Relaxed structures: amorphous Zn52In28W20 oxide

A learned potential made each cell by melting and quenching, and DFT then relaxed it at 0 K.

A cell of the glass, with its volume free (In12O63W8Zn21), relaxed in r2SCAN+rVV10:
104
Lattice="10.9573 0 0 0 10.9573 0 0 0 10.9573" pbc="T T T"
O 4.385 2.55 0.038
W 5.736 3.995 0.08
Zn 2.584 4.5 0.05
O 4.456 5.236 0.401
O 7.095 5.374 0.418
Zn 10.636 5.439 0.421
O 9.678 10.069 0.374
O 5.423 8.167 0.479
O 1.52 5.887 1.096
In 0.214 0.142 1.211
W 1.399 7.666 1.538
Zn 4.533 9.621 1.511
In 8.933 8.588 1.558
Zn 0.602 2.92 1.697
O 9.982 4.214 1.703
O 10.347 7.014 1.738
Zn 6.927 0.187 1.846
O 6.055 3.402 1.831
O 2.425 3.652 1.818
In 5.909 6.738 1.812
O 3.033 8.336 1.803
In 8.306 2.906 1.918
In 3.637 1.91 2.018
O 0.451 9.187 2.237
O 10.108 1.627 2.332
O 1.686 1.101 2.358
O 4.995 0.343 2.49
O 7.764 7.227 2.875
O 8.142 9.939 2.923
Zn 2.894 5.043 3.032
In 9.234 5.75 3.037
O 7.495 1.483 3.203
O 5.377 8.541 3.165
O 4.697 5.8 3.313
O 7.826 4.343 3.506
O 1.911 6.901 3.527
Zn 5.792 4.164 3.749
O 4.298 2.749 3.888
Zn 0.356 1.408 4.105
Zn 0.74 9.309 4.066
O 2.649 9.89 4.141
In 3.789 7.758 4.156
Zn 8.794 0.42 4.285
In 7.063 8.806 4.327
In 5.794 1.253 4.399
O 10.542 5.697 4.615
O 2.073 4.672 4.861
O 10.526 10.583 4.926
O 9.704 2.151 5.15
O 2.045 1.391 5.249
Zn 8.367 3.502 5.179
Zn 3.126 3.115 5.435
W 1.112 6.206 5.395
O 7.052 10.655 5.417
O 6.508 2.984 5.491
O 0.687 8.043 5.504
O 6.231 7.144 5.737
W 2.995 10.807 5.672
O 8.789 8.15 5.918
O 4.284 9.098 5.871
O 3.071 6.91 6.042
O 4.556 0.716 6.101
O 8.381 5.168 6.287
W 7.778 6.811 6.598
In 10.765 9.587 6.783
Zn 9.814 1.897 7.018
O 3.999 3.592 7.031
O 2.031 10.148 6.978
O 0.734 5.88 7.111
Zn 6.341 10.633 7.228
In 5.909 2.903 7.45
W 4.094 7.886 7.395
O 10.853 0.455 7.882
O 8.094 2.23 7.995
O 0.222 2.898 8.004
O 4.767 6.372 8.017
O 5.424 9.057 8.104
Zn 3.424 4.903 8.174
O 7.513 6.954 8.329
O 10.578 8.405 8.389
O 2.747 8.178 8.541
O 5.907 1.126 8.585
O 2.626 1.525 8.645
Zn 0.207 4.622 8.603
O 7.967 10.428 8.7
Zn 0.912 7.109 8.995
W 0.933 1.516 9.166
O 5.865 4.025 9.211
O 2.008 5.295 9.346
W 7.938 1.237 9.582
O 10.095 5.806 9.644
Zn 9.472 9.291 9.613
Zn 4.313 1.076 9.706
O 9.647 1.34 9.988
Zn 8.212 6.264 10.033
In 6.383 9.216 9.999
Zn 2.532 9.547 9.998
O 1.175 10.953 10.261
O 0.951 2.706 10.586
O 8.125 8.108 10.621
O 4.127 10.34 10.581
O 7.467 2.633 10.805
O 1.259 8.175 10.76
O 6.975 0.103 10.919

A cell of the glass, with its volume free (In10O59W8Zn20), relaxed in r2SCAN+rVV10:
97
Lattice="10.792 0 0 0 10.792 0 0 0 10.792" pbc="T T T"
O 7.569 0.882 0.245
Zn 2.718 1.853 0.238
Zn 8.143 3.039 0.173
O 5.077 8.945 0.245
O 4.665 1.642 0.259
O 10.046 2.819 0.3
Zn 1.212 7.166 0.386
Zn 10.449 4.961 0.562
O 9.941 7.164 0.785
W 5.504 7.154 0.874
O 1.859 5.398 0.987
Zn 4.416 10.564 1.15
O 6.892 3.299 1.605
Zn 5.055 2.945 1.665
O 1.337 8.546 1.818
Zn 1.656 10.488 1.814
O 1.781 1.687 1.913
W 7.519 0.404 1.957
O 4.121 7.335 2.042
O 7.828 9.419 2.038
In 10.499 2.064 2.222
O 6.748 6.644 2.196
In 10.031 8.52 2.307
Zn 7.379 4.833 2.45
Zn 3.063 5.485 2.439
O 10.493 10.603 2.417
O 5.823 0.594 2.491
O 10.44 4.222 2.507
O 3.729 3.7 2.719
O 3.435 10.119 2.79
O 8.54 1.408 3.019
O 0.059 6.795 3.413
In 2.63 8.327 3.475
Zn 7.324 7.999 3.591
In 2.312 2.67 3.876
O 8.489 4.961 3.949
W 10.367 5.259 4.087
O 2.78 6.427 4.109
Zn 4.864 10.607 4.116
O 0.364 1.812 4.32
O 5.693 8.806 4.316
O 9.1 8.776 4.326
In 10.325 10.59 4.592
O 3.709 1.32 4.726
O 0.977 4.372 4.873
O 6.04 3.705 5.012
O 1.399 9.569 4.988
O 7.022 6.957 5.343
O 6.013 0.983 5.426
Zn 7.298 5.052 5.51
O 3.401 3.57 5.602
W 5.02 2.436 5.728
O 9.84 5.954 5.788
Zn 2.588 0.07 6.04
In 2.764 5.537 5.971
O 4.047 9.454 6.029
W 5.377 8.23 6.085
O 4.606 6.638 6.192
Zn 0.145 2.295 6.267
In 8.727 7.714 6.295
O 9.595 0.668 6.376
Zn 1.075 8.584 6.669
O 1.816 1.526 6.903
O 1.428 6.788 6.928
O 8.06 4.149 7.069
O 6.854 8.811 7.064
O 10.012 9.084 7.159
O 4.857 2.427 7.553
O 10.717 3.511 7.712
In 10.75 5.56 7.736
Zn 2.742 2.929 7.783
O 2.188 9.685 7.967
O 3.052 4.888 8.128
W 9.173 10.652 8.054
O 7.567 0.662 8.236
O 8.769 6.492 8.191
O 6.122 5.72 8.297
O 4.623 8.117 8.352
W 7.61 4.87 8.639
Zn 4.283 6.215 8.701
O 4.898 10.501 8.954
O 10.346 0.665 9.073
In 5.826 1.547 9.242
In 6.468 9.06 9.172
W 3.3 9.346 9.297
O 8.579 9.275 9.257
Zn 0.131 2.544 9.36
O 6.934 3.268 9.399
O 2.039 2.867 9.649
O 0.45 5.764 9.707
Zn 2.18 4.811 9.959
Zn 8.91 7.361 10.012
O 2.637 7.829 9.96
O 8.546 5.006 10.274
O 6.95 7.455 10.431
O 2.71 10.503 10.639
O 4.804 5.818 10.734

A cell of the glass, with its volume free (In12O63W8Zn21), relaxed in r2SCAN+rVV10:
104
Lattice="11.0734 0 0 0 11.0734 0 0 0 11.0734" pbc="T T T"
O 1.536 0.109 0.045
O 9.71 4.467 0.235
W 5.924 1.577 0.309
O 3.998 5.546 0.539
O 7.926 8.576 0.464
O 7.851 2.368 0.62
W 9.635 9.388 0.572
O 1.004 6.249 0.728
Zn 10.229 6.219 1.006
Zn 9.225 1.43 1.497
O 11.028 1.861 1.45
O 0.14 9.223 1.455
O 7.346 4.754 1.568
O 5.569 7.442 1.58
O 4.022 9.806 1.622
O 6.285 0.519 1.706
O 2.104 3.49 1.681
O 8.926 10.585 1.82
Zn 1.007 0.018 1.937
O 4.89 2.816 1.988
In 2.35 5.648 2.04
In 5.395 5.255 2.098
Zn 7.438 7.648 2.157
O 9.238 6.925 2.484
O 2.77 1.06 2.565
Zn 0.225 3.157 2.797
W 3.369 2.662 2.998
W 4.72 8.907 2.969
Zn 8.49 5.019 3.121
O 8.522 1.831 3.31
O 3.682 7.444 3.32
O 6.589 9.09 3.262
O 3.755 4.749 3.365
In 7.517 10.927 3.393
O 10.317 4.62 3.617
O 6.633 6.117 3.637
O 0.262 0.316 3.711
O 1.393 6.135 3.947
O 1.6 2.989 4.193
In 10.528 6.963 4.151
O 4.306 9.833 4.424
O 4.029 2.325 4.729
O 7.774 4.075 4.809
O 9.082 10.497 4.87
O 6.847 1.083 4.966
In 3.291 6.259 5.011
W 8.339 2.386 5.08
O 8.531 6.863 5.147
O 0.092 8.764 5.055
W 10.863 10.522 5.206
Zn 2.178 1.471 5.324
O 10.113 2.393 5.397
In 0.546 4.457 5.409
W 6.828 6.117 5.497
O 1.864 10.71 5.603
O 5.202 5.148 5.665
O 6.062 7.606 6.029
O 2.42 4.899 6.345
O 10.833 6.422 6.269
Zn 5.716 0.625 6.357
In 4.085 3.587 6.596
O 3.033 7.688 6.615
In 3.317 9.759 6.682
O 10.763 0.146 6.94
O 7.946 2.309 6.907
Zn 9.255 7.225 6.991
O 2.214 2.346 7.074
O 7.59 5.394 7.152
Zn 1.135 7.356 7.222
O 5.261 10.135 7.254
Zn 0.145 2.043 7.379
O 10.874 3.972 7.404
O 5.058 1.999 7.617
Zn 8.976 4.02 7.611
Zn 6.333 8.668 7.764
O 8.156 8.173 8.128
Zn 1.605 4.314 8.282
Zn 3.676 6.674 8.28
O 4.54 4.821 8.374
Zn 6.814 2.076 8.513
O 0.654 8.722 8.539
Zn 3.294 1.58 8.581
Zn 6.268 5.655 8.596
O 2.763 10.778 8.6
O 1.826 6.178 8.764
O 5.373 7.404 9.018
In 0.552 10.726 8.979
O 8.125 3.381 9.241
O 0.155 1.665 9.27
O 2.575 3.186 9.653
Zn 8.213 7.538 9.89
O 6.688 0.773 9.972
Zn 4.105 4.213 10.22
O 7.429 5.746 10.184
In 1.173 7.545 10.215
O 9.848 10.41 10.239
O 3.106 8.297 10.471
O 5.885 3.391 10.69
O 10.081 7.654 10.693
In 3.336 10.299 10.671
O 4.225 1.126 10.84
W 8.004 4.116 10.947
Zn 4.738 7.328 10.908
In 1.261 2.247 10.955

A cell of the glass, with its volume free (In10O59W8Zn20), relaxed in r2SCAN+rVV10:
97
Lattice="10.6987 0 0 0 10.6987 0 0 0 10.6987" pbc="T T T"
W 5.543 3.145 0.128
In 0.5 9.17 0.371
O 9.054 9.77 0.405
O 7.389 6.933 0.451
O 0.897 3.233 0.626
O 7.33 3.406 0.715
O 2.12 5.893 0.667
In 3.546 7.349 1.016
Zn 3.955 0.345 1.097
O 9.258 5.208 1.192
O 5.067 9.426 1.212
O 5.165 1.942 1.499
O 5.065 4.726 1.528
Zn 0.553 5.154 1.502
O 10.275 7.662 1.597
O 2.349 8.942 1.572
W 8.648 7.012 1.873
Zn 0.756 1.859 2.037
Zn 8.708 3.415 2.117
O 0.348 10.284 2.191
O 2.565 0.975 2.382
O 7.67 8.498 2.434
In 8.855 10.358 2.415
O 9.539 1.665 2.61
O 4.69 7.001 2.769
Zn 6.242 1.952 3.12
In 5.634 9.094 3.136
O 7.005 0.195 3.276
W 5.164 5.195 3.261
W 1.85 9.705 3.279
O 6.608 3.941 3.446
O 0.689 5.556 3.441
O 8.596 6.35 3.524
O 1.143 2.901 3.867
O 9.386 3.833 3.95
O 3.819 4.3 3.983
O 3.626 9.66 3.964
In 3.117 2.147 4.065
O 1.152 8.272 4.067
Zn 10.213 1.19 4.528
O 5 1.508 4.507
O 1.278 0.197 4.563
O 9.316 9.964 4.588
W 0.354 4.373 4.696
O 6.083 6.116 4.71
In 7.921 4.943 4.981
O 6.171 8.837 5.136
Zn 10.265 8.45 5.224
Zn 7.512 10.419 5.156
O 1.728 4.857 5.863
Zn 5.803 2.233 6.032
In 3.206 10.24 6.032
O 2.817 1.769 6.109
O 10.289 2.269 6.117
O 9.844 5.139 6.059
O 7.305 3.535 6.343
O 8.117 6.976 6.377
W 6.384 7.454 6.398
O 7.178 0.869 6.606
O 0.22 7.426 6.713
Zn 3.015 3.899 6.906
Zn 2.161 6.737 6.87
O 3.373 8.243 6.867
Zn 1.071 1.512 7.056
Zn 8.616 2.256 7.051
O 5.522 6.072 7.194
O 4.757 3.223 7.343
O 1.612 10.373 7.448
O 4.468 10.653 7.715
Zn 6.371 4.316 7.846
O 6.389 8.529 7.787
W 9.701 6.107 7.857
O 9.338 10.016 7.908
Zn 0.352 8.983 7.971
Zn 6.354 10.545 7.984
O 2.957 5.491 8.213
O 8.271 5.101 8.433
O 1.882 2.692 8.505
In 3.852 1.774 8.581
O 0.271 5.23 8.701
In 3.225 9.25 8.84
O 9.477 7.505 8.902
O 8.661 1.821 9.021
Zn 4.602 6.12 8.962
W 8.933 0.108 9.45
O 5.852 1.952 9.525
O 1.464 8.349 9.481
O 5.892 4.792 9.699
O 7.148 10.203 9.692
In 1.989 4.495 9.805
O 4.53 7.801 9.901
O 0.067 0.349 9.973
O 3.044 0.43 10.072
Zn 1.413 1.666 10.155
O 3.761 3.363 10.325
Zn 7.812 5.127 10.359
Zn 6.349 8.622 10.601

A cell of the glass, with its volume free (In10O60W8Zn21), relaxed in r2SCAN+rVV10:
99
Lattice="10.787 0 0 0 10.787 0 0 0 10.787" pbc="T T T"
Zn 1.733 4.013 0.049
O 0.872 5.606 0.125
Zn 9.806 5.963 0.125
O 6.438 5.448 0.214
In 4.719 6.713 0.277
O 0.01 8.715 0.294
O 10.66 1.116 0.464
O 3.11 8.29 0.459
In 4.152 1.458 0.614
O 2.146 2.312 0.61
O 6.768 2.488 0.806
W 7.352 4.069 1.197
O 4.402 3.323 1.499
O 5.87 8.004 1.552
O 9.166 7.069 1.744
O 5.887 0.034 1.809
W 6.928 9.423 1.75
O 3.735 5.901 1.949
Zn 1.066 1.033 1.994
O 8.954 9.921 2.038
O 3.065 0.401 2.148
W 10.515 8.408 2.071
Zn 2.941 9.18 2.205
O 1.143 7.298 2.308
O 8.588 3.966 2.567
O 6.225 4.859 2.703
O 0.773 9.867 2.753
W 4.387 4.474 2.862
Zn 8.766 5.88 3.205
Zn 1.498 5.791 3.437
O 2.557 4.174 3.543
Zn 8.976 0.445 3.595
O 10.652 1.574 3.626
O 7.15 9.274 3.62
Zn 10.237 3.368 3.653
Zn 3.646 1.147 3.773
O 10.494 5.185 3.904
O 3.684 8.802 3.905
O 7.36 1.51 3.973
O 10.028 8.093 4.015
O 4.755 2.837 4.067
Zn 5.374 9.484 4.435
O 4.507 5.493 4.642
Zn 0.351 9.525 4.698
Zn 3.445 7.224 4.876
O 8.232 6.393 4.991
O 5.006 0.489 5.117
W 6.254 2.089 5.226
O 2.526 1.581 5.332
In 8.28 8.56 5.298
O 6.93 3.756 5.414
O 1.694 6.548 5.378
O 9.264 10.43 5.387
Zn 0.592 1.331 5.539
In 6.35 5.742 5.535
In 2.93 3.632 5.565
In 10.392 6.361 5.674
O 6.16 8.101 5.685
O 0.699 3.501 5.912
O 1.432 10.119 6.076
Zn 3.281 0.097 6.372
O 7.051 1.362 6.711
O 4.705 3.01 6.746
O 3.996 7.204 6.789
O 9.821 8.031 6.792
O 10.176 1.773 7.079
Zn 8.795 0.35 7.246
O 2.919 4.605 7.423
Zn 2.166 6.384 7.413
O 0.156 5.41 7.512
W 5.41 8.132 7.511
O 4.374 9.711 7.465
W 10.595 3.58 7.577
O 6.411 6.357 7.555
In 0.647 9.298 7.801
O 8.782 3.905 7.878
O 7.019 9.182 7.861
Zn 7.474 2.481 8.31
W 4.318 3.806 8.475
Zn 8.682 8.302 8.48
O 9.699 9.966 8.625
O 1.905 7.858 8.67
O 6.156 3.781 8.796
O 1.877 10.742 8.817
O 0.761 3.165 9.036
In 7.508 5.383 9.051
O 7.927 0.949 9.239
O 3.725 2.382 9.293
O 5.087 7.862 9.315
Zn 6.462 10.504 9.33
O 8.859 6.788 9.495
In 3.35 9.453 9.478
O 3.934 5.126 9.72
Zn 1.23 1.367 9.885
O 4.775 0 10.12
Zn 1.54 7.319 10.559
In 9.267 10.699 10.555
O 8.685 4.3 10.73
O 7.56 9.475 10.767
